Relaxed structures from a DFT study of SiF3CH3 adsorbed on Si-terminated MnP-type RhSi(011) (axes b < a < c)

They can include metastable forms and reference structures, such as a clean host or a free molecule. Learned potentials proposed many of the starting structures, and made any amorphous part.

A slab (CF3H3Rh48Si49), relaxed in rev-vdW-DF2 with the first 48 atoms held:
104
Lattice="13.2151 0 0 -5.5688 11.9845 0 0 0 25" pbc="T T F"
Si 12.645 1.027 6
Si 5.431 1.414 6
Si 7.949 4.023 6
Si 0.735 4.41 6
Si 3.253 7.019 6
Si 9.255 7.406 6
Si -1.443 10.016 6
Si 4.559 10.403 6
Rh 10.353 0.718 6.726
Rh 1.421 2.201 6.726
Rh 5.657 3.714 6.726
Rh 9.94 5.197 6.726
Rh 0.961 6.71 6.726
Rh 5.244 8.194 6.726
Rh -3.735 9.707 6.726
Rh 0.548 11.19 6.726
Rh 3.475 0.243 6.992
Rh 7.711 1.756 6.992
Rh -1.221 3.239 6.992
Rh 3.015 4.752 6.992
Rh 7.298 6.235 6.992
Rh -1.681 7.748 6.992
Rh 2.602 9.231 6.992
Rh 6.838 10.744 6.992
Si 3.701 2.543 7.718
Si 9.702 2.93 7.718
Si -0.995 5.539 7.718
Si 5.006 5.926 7.718
Si 7.524 8.535 7.718
Si 0.31 8.922 7.718
Si 2.828 11.531 7.718
Si -4.386 11.918 7.718
Si 0.161 2.173 8.795
Si 6.162 2.559 8.795
Si 8.68 5.169 8.795
Si 1.466 5.556 8.795
Si 3.984 8.165 8.795
Si -3.23 8.552 8.795
Si -0.712 11.161 8.795
Si 5.289 11.548 8.795
Rh 6.848 0.35 9.521
Rh 11.084 1.863 9.521
Rh 2.152 3.346 9.521
Rh 6.388 4.859 9.521
Rh -2.544 6.343 9.521
Rh 1.692 7.856 9.521
Rh 5.975 9.339 9.521
Rh -3.004 10.852 9.521
Rh 4.223 1.395 9.731
Rh 8.442 2.919 9.731
Rh -0.473 4.392 9.731
Rh 3.745 5.915 9.731
Rh 8.047 7.389 9.728
Rh -0.95 8.912 9.731
Rh 3.35 10.384 9.731
Rh 7.569 11.908 9.731
Si 9.127 0.709 10.485
Si 1.93 1.085 10.485
Si 4.429 3.704 10.485
Si 10.449 4.08 10.485
Si -0.266 6.701 10.483
Si 5.755 7.077 10.476
Si 8.253 9.698 10.485
Si 1.057 10.073 10.484
Si 5.623 0.476 11.664
Si 11.714 0.804 11.665
Si 0.927 3.471 11.665
Si 7.018 3.8 11.664
Si 9.445 6.467 11.664
Si 2.319 6.796 11.663
Si 4.751 9.466 11.665
Si -2.375 9.795 11.665
Rh 3.322 0.18 12.268
Rh 7.719 1.59 12.267
Rh -1.374 3.175 12.267
Rh 3.022 4.587 12.27
Rh 7.143 6.172 12.256
Rh -1.675 7.583 12.264
Rh 2.45 9.167 12.268
Rh 6.846 10.578 12.268
Rh 0.724 1.179 12.507
Rh 5.024 2.652 12.507
Rh 9.243 4.174 12.507
Rh 0.326 5.647 12.507
Rh 4.547 7.17 12.499
Rh 8.848 8.643 12.506
Rh -0.149 10.168 12.506
Rh 4.151 11.639 12.509
Si 9.946 1.961 13.046
Si 2.72 2.356 13.05
Si 5.251 4.957 13.04
Si -1.977 5.351 13.045
Si 0.548 7.954 13.039
Si 6.546 8.345 13.043
Si -4.143 10.95 13.048
Si 1.848 11.344 13.045
H 3.27 7.546 15.035
F 5.377 5.463 16.083
C 3.296 7.404 16.128
F 6.092 7.923 16.151
H 2.555 6.636 16.393
H 3.007 8.354 16.601
Si 4.975 6.899 16.657
F 5.117 6.812 18.238

A slab (CF3H3Rh48Si49), relaxed in rev-vdW-DF2 with the first 48 atoms held:
104
Lattice="13.2151 0 0 -5.5688 11.9845 0 0 0 25" pbc="T T F"
Si 12.645 1.027 6
Si 5.431 1.414 6
Si 7.949 4.023 6
Si 0.735 4.41 6
Si 3.253 7.019 6
Si 9.255 7.406 6
Si -1.443 10.016 6
Si 4.559 10.403 6
Rh 10.353 0.718 6.726
Rh 1.421 2.201 6.726
Rh 5.657 3.714 6.726
Rh 9.94 5.197 6.726
Rh 0.961 6.71 6.726
Rh 5.244 8.194 6.726
Rh -3.735 9.707 6.726
Rh 0.548 11.19 6.726
Rh 3.475 0.243 6.992
Rh 7.711 1.756 6.992
Rh -1.221 3.239 6.992
Rh 3.015 4.752 6.992
Rh 7.298 6.235 6.992
Rh -1.681 7.748 6.992
Rh 2.602 9.231 6.992
Rh 6.838 10.744 6.992
Si 3.701 2.543 7.718
Si 9.702 2.93 7.718
Si -0.995 5.539 7.718
Si 5.006 5.926 7.718
Si 7.524 8.535 7.718
Si 0.31 8.922 7.718
Si 2.828 11.531 7.718
Si -4.386 11.918 7.718
Si 0.161 2.173 8.795
Si 6.162 2.559 8.795
Si 8.68 5.169 8.795
Si 1.466 5.556 8.795
Si 3.984 8.165 8.795
Si -3.23 8.552 8.795
Si -0.712 11.161 8.795
Si 5.289 11.548 8.795
Rh 6.848 0.35 9.521
Rh 11.084 1.863 9.521
Rh 2.152 3.346 9.521
Rh 6.388 4.859 9.521
Rh -2.544 6.343 9.521
Rh 1.692 7.856 9.521
Rh 5.975 9.339 9.521
Rh -3.004 10.852 9.521
Rh 4.223 1.396 9.731
Rh 8.441 2.919 9.729
Rh -0.472 4.393 9.73
Rh 3.746 5.916 9.732
Rh 8.046 7.388 9.73
Rh -0.95 8.912 9.73
Rh 3.35 10.384 9.731
Rh 7.569 11.907 9.731
Si 9.126 0.708 10.483
Si 1.929 1.084 10.482
Si 4.43 3.706 10.485
Si 10.449 4.081 10.479
Si -0.266 6.702 10.483
Si 5.753 7.077 10.484
Si 8.253 9.697 10.486
Si 1.057 10.073 10.485
Si 5.623 0.474 11.664
Si 11.714 0.804 11.665
Si 0.927 3.472 11.663
Si 7.017 3.801 11.663
Si 9.446 6.469 11.664
Si 2.321 6.799 11.665
Si 4.75 9.465 11.665
Si -2.374 9.792 11.664
Rh 3.322 0.178 12.266
Rh 7.718 1.589 12.264
Rh -1.374 3.174 12.261
Rh 3.022 4.587 12.27
Rh 7.146 6.172 12.265
Rh -1.672 7.582 12.266
Rh 2.449 9.168 12.268
Rh 6.846 10.579 12.27
Rh 0.725 1.178 12.508
Rh 5.025 2.651 12.506
Rh 9.243 4.175 12.5
Rh 0.328 5.647 12.506
Rh 4.548 7.171 12.506
Rh 8.847 8.643 12.508
Rh -0.149 10.168 12.507
Rh 4.151 11.64 12.507
Si 9.943 1.962 13.043
Si 2.724 2.354 13.039
Si 5.25 4.958 13.045
Si -1.975 5.35 13.04
Si 0.553 7.953 13.048
Si 6.544 8.347 13.046
Si -4.141 10.949 13.047
Si 1.848 11.345 13.048
H 0.087 2.691 15.062
F 10.444 2.291 16.086
F -2.022 4.741 16.093
C 0.031 2.77 16.16
H 0.779 3.503 16.495
H 0.278 1.791 16.593
Si 11.559 3.288 16.648
F 11.366 3.344 18.225

A slab (CF3H3Rh48Si49), relaxed in rev-vdW-DF2 with the first 48 atoms held:
104
Lattice="13.2151 0 0 -5.5688 11.9845 0 0 0 25" pbc="T T F"
Si 12.645 1.027 6
Si 5.431 1.414 6
Si 7.949 4.023 6
Si 0.735 4.41 6
Si 3.253 7.019 6
Si 9.255 7.406 6
Si -1.443 10.016 6
Si 4.559 10.403 6
Rh 10.353 0.718 6.726
Rh 1.421 2.201 6.726
Rh 5.657 3.714 6.726
Rh 9.94 5.197 6.726
Rh 0.961 6.71 6.726
Rh 5.244 8.194 6.726
Rh -3.735 9.707 6.726
Rh 0.548 11.19 6.726
Rh 3.475 0.243 6.992
Rh 7.711 1.756 6.992
Rh -1.221 3.239 6.992
Rh 3.015 4.752 6.992
Rh 7.298 6.235 6.992
Rh -1.681 7.748 6.992
Rh 2.602 9.231 6.992
Rh 6.838 10.744 6.992
Si 3.701 2.543 7.718
Si 9.702 2.93 7.718
Si -0.995 5.539 7.718
Si 5.006 5.926 7.718
Si 7.524 8.535 7.718
Si 0.31 8.922 7.718
Si 2.828 11.531 7.718
Si -4.386 11.918 7.718
Si 0.161 2.173 8.795
Si 6.162 2.559 8.795
Si 8.68 5.169 8.795
Si 1.466 5.556 8.795
Si 3.984 8.165 8.795
Si -3.23 8.552 8.795
Si -0.712 11.161 8.795
Si 5.289 11.548 8.795
Rh 6.848 0.35 9.521
Rh 11.084 1.863 9.521
Rh 2.152 3.346 9.521
Rh 6.388 4.859 9.521
Rh -2.544 6.343 9.521
Rh 1.692 7.856 9.521
Rh 5.975 9.339 9.521
Rh -3.004 10.852 9.521
Rh 4.223 1.396 9.731
Rh 8.442 2.919 9.731
Rh -0.472 4.392 9.73
Rh 3.746 5.916 9.731
Rh 8.046 7.388 9.73
Rh -0.95 8.913 9.729
Rh 3.35 10.384 9.731
Rh 7.569 11.908 9.732
Si 9.125 0.709 10.486
Si 1.93 1.084 10.484
Si 4.43 3.705 10.483
Si 10.45 4.08 10.48
Si -0.265 6.702 10.483
Si 5.752 7.078 10.482
Si 8.254 9.696 10.486
Si 1.056 10.073 10.485
Si 5.624 0.477 11.665
Si 11.713 0.804 11.664
Si 0.926 3.471 11.665
Si 7.017 3.801 11.663
Si 9.446 6.47 11.664
Si 2.321 6.8 11.665
Si 4.749 9.465 11.664
Si -2.375 9.795 11.664
Rh 3.322 0.18 12.268
Rh 7.718 1.593 12.272
Rh -1.376 3.175 12.266
Rh 3.021 4.587 12.264
Rh 7.145 6.171 12.263
Rh -1.671 7.585 12.26
Rh 2.449 9.168 12.268
Rh 6.846 10.578 12.268
Rh 0.723 1.179 12.506
Rh 5.023 2.652 12.508
Rh 9.244 4.176 12.504
Rh 0.329 5.647 12.505
Rh 4.547 7.172 12.507
Rh 8.847 8.644 12.509
Rh -0.149 10.168 12.507
Rh 4.15 11.64 12.508
Si 9.947 1.961 13.047
Si 2.719 2.356 13.045
Si 5.245 4.959 13.039
Si -1.971 5.352 13.036
Si 0.551 7.954 13.049
Si 6.543 8.348 13.044
Si -4.143 10.95 13.048
Si 1.847 11.344 13.047
H 7.963 4.48 15.077
F -2.651 5.921 15.892
F 8.507 7.449 15.864
C 8.037 4.65 16.164
Si 9.095 6.109 16.495
H 8.461 3.749 16.629
H 7.023 4.804 16.559
F 9.281 6.377 18.052

A slab (CF3H3Rh48Si49), relaxed in rev-vdW-DF2 with the first 48 atoms held:
104
Lattice="13.2151 0 0 -5.5688 11.9845 0 0 0 25" pbc="T T F"
Si 12.645 1.027 6
Si 5.431 1.414 6
Si 7.949 4.023 6
Si 0.735 4.41 6
Si 3.253 7.019 6
Si 9.255 7.406 6
Si -1.443 10.016 6
Si 4.559 10.403 6
Rh 10.353 0.718 6.726
Rh 1.421 2.201 6.726
Rh 5.657 3.714 6.726
Rh 9.94 5.197 6.726
Rh 0.961 6.71 6.726
Rh 5.244 8.194 6.726
Rh -3.735 9.707 6.726
Rh 0.548 11.19 6.726
Rh 3.475 0.243 6.992
Rh 7.711 1.756 6.992
Rh -1.221 3.239 6.992
Rh 3.015 4.752 6.992
Rh 7.298 6.235 6.992
Rh -1.681 7.748 6.992
Rh 2.602 9.231 6.992
Rh 6.838 10.744 6.992
Si 3.701 2.543 7.718
Si 9.702 2.93 7.718
Si -0.995 5.539 7.718
Si 5.006 5.926 7.718
Si 7.524 8.535 7.718
Si 0.31 8.922 7.718
Si 2.828 11.531 7.718
Si -4.386 11.918 7.718
Si 0.161 2.173 8.795
Si 6.162 2.559 8.795
Si 8.68 5.169 8.795
Si 1.466 5.556 8.795
Si 3.984 8.165 8.795
Si -3.23 8.552 8.795
Si -0.712 11.161 8.795
Si 5.289 11.548 8.795
Rh 6.848 0.35 9.521
Rh 11.084 1.863 9.521
Rh 2.152 3.346 9.521
Rh 6.388 4.859 9.521
Rh -2.544 6.343 9.521
Rh 1.692 7.856 9.521
Rh 5.975 9.339 9.521
Rh -3.004 10.852 9.521
Rh 4.223 1.396 9.73
Rh 8.442 2.92 9.73
Rh -0.473 4.391 9.731
Rh 3.746 5.915 9.731
Rh 8.046 7.388 9.731
Rh -0.951 8.911 9.729
Rh 3.351 10.385 9.73
Rh 7.569 11.908 9.732
Si 9.126 0.71 10.484
Si 1.93 1.085 10.484
Si 4.43 3.705 10.486
Si 10.449 4.08 10.485
Si -0.266 6.7 10.483
Si 5.753 7.076 10.482
Si 8.253 9.698 10.484
Si 1.057 10.073 10.48
Si 5.623 0.477 11.665
Si 11.713 0.806 11.665
Si 0.927 3.472 11.665
Si 7.018 3.8 11.664
Si 9.446 6.466 11.664
Si 2.322 6.796 11.665
Si 4.75 9.464 11.663
Si -2.375 9.793 11.663
Rh 3.323 0.179 12.265
Rh 7.72 1.59 12.266
Rh -1.374 3.176 12.268
Rh 3.023 4.587 12.27
Rh 7.145 6.17 12.265
Rh -1.674 7.582 12.263
Rh 2.449 9.166 12.261
Rh 6.846 10.579 12.27
Rh 0.724 1.179 12.506
Rh 5.024 2.651 12.508
Rh 9.243 4.175 12.507
Rh 0.328 5.648 12.507
Rh 4.548 7.17 12.507
Rh 8.849 8.643 12.506
Rh -0.149 10.167 12.5
Rh 4.151 11.639 12.506
Si 9.945 1.96 13.048
Si 2.72 2.355 13.046
Si 5.251 4.956 13.046
Si -1.975 5.352 13.048
Si 0.551 7.954 13.043
Si 6.548 8.346 13.037
Si -4.142 10.95 13.045
Si 1.848 11.342 13.041
H 3.927 8.639 15.058
F 1.07 8.239 16.076
F 1.819 10.689 16.099
C 3.872 8.718 16.156
H 4.62 9.452 16.489
H 4.122 7.739 16.589
Si 2.185 9.233 16.645
F 1.99 9.277 18.222

A slab (CF3H3Rh48Si49), relaxed in rev-vdW-DF2 with the first 48 atoms held:
104
Lattice="13.2151 0 0 -5.5688 11.9845 0 0 0 25" pbc="T T F"
Si 12.645 1.027 6
Si 5.431 1.414 6
Si 7.949 4.023 6
Si 0.735 4.41 6
Si 3.253 7.019 6
Si 9.255 7.406 6
Si -1.443 10.016 6
Si 4.559 10.403 6
Rh 10.353 0.718 6.726
Rh 1.421 2.201 6.726
Rh 5.657 3.714 6.726
Rh 9.94 5.197 6.726
Rh 0.961 6.71 6.726
Rh 5.244 8.194 6.726
Rh -3.735 9.707 6.726
Rh 0.548 11.19 6.726
Rh 3.475 0.243 6.992
Rh 7.711 1.756 6.992
Rh -1.221 3.239 6.992
Rh 3.015 4.752 6.992
Rh 7.298 6.235 6.992
Rh -1.681 7.748 6.992
Rh 2.602 9.231 6.992
Rh 6.838 10.744 6.992
Si 3.701 2.543 7.718
Si 9.702 2.93 7.718
Si -0.995 5.539 7.718
Si 5.006 5.926 7.718
Si 7.524 8.535 7.718
Si 0.31 8.922 7.718
Si 2.828 11.531 7.718
Si -4.386 11.918 7.718
Si 0.161 2.173 8.795
Si 6.162 2.559 8.795
Si 8.68 5.169 8.795
Si 1.466 5.556 8.795
Si 3.984 8.165 8.795
Si -3.23 8.552 8.795
Si -0.712 11.161 8.795
Si 5.289 11.548 8.795
Rh 6.848 0.35 9.521
Rh 11.084 1.863 9.521
Rh 2.152 3.346 9.521
Rh 6.388 4.859 9.521
Rh -2.544 6.343 9.521
Rh 1.692 7.856 9.521
Rh 5.975 9.339 9.521
Rh -3.004 10.852 9.521
Rh 4.223 1.395 9.73
Rh 8.442 2.92 9.73
Rh -0.474 4.391 9.731
Rh 3.746 5.917 9.73
Rh 8.046 7.388 9.73
Rh -0.95 8.912 9.731
Rh 3.35 10.384 9.732
Rh 7.569 11.908 9.731
Si 9.126 0.709 10.484
Si 1.929 1.085 10.484
Si 4.43 3.705 10.48
Si 10.449 4.08 10.486
Si -0.266 6.701 10.482
Si 5.754 7.077 10.483
Si 8.253 9.697 10.485
Si 1.057 10.073 10.485
Si 5.623 0.476 11.663
Si 11.714 0.806 11.665
Si 0.926 3.472 11.665
Si 7.019 3.802 11.664
Si 9.445 6.468 11.664
Si 2.322 6.798 11.663
Si 4.751 9.465 11.665
Si -2.376 9.794 11.664
Rh 3.321 0.18 12.265
Rh 7.718 1.591 12.265
Rh -1.373 3.176 12.27
Rh 3.021 4.586 12.262
Rh 7.145 6.173 12.265
Rh -1.675 7.583 12.265
Rh 2.45 9.168 12.27
Rh 6.846 10.579 12.268
Rh 0.725 1.18 12.508
Rh 5.023 2.652 12.5
Rh 9.243 4.175 12.508
Rh 0.326 5.648 12.507
Rh 4.546 7.171 12.506
Rh 8.847 8.644 12.507
Rh -0.149 10.169 12.506
Rh 4.151 11.64 12.506
Si 9.945 1.962 13.046
Si 2.721 2.356 13.046
Si 5.249 4.958 13.038
Si -1.977 5.352 13.046
Si 0.55 7.957 13.038
Si 6.543 8.347 13.048
Si -4.142 10.951 13.048
Si 1.848 11.345 13.045
H 2.109 5.848 15.06
F 2.823 3.063 16.122
F 4.813 4.676 16.064
C 2.221 5.845 16.157
H 2.628 6.817 16.469
Si 3.338 4.48 16.649
H 1.226 5.717 16.608
F 3.491 4.352 18.227
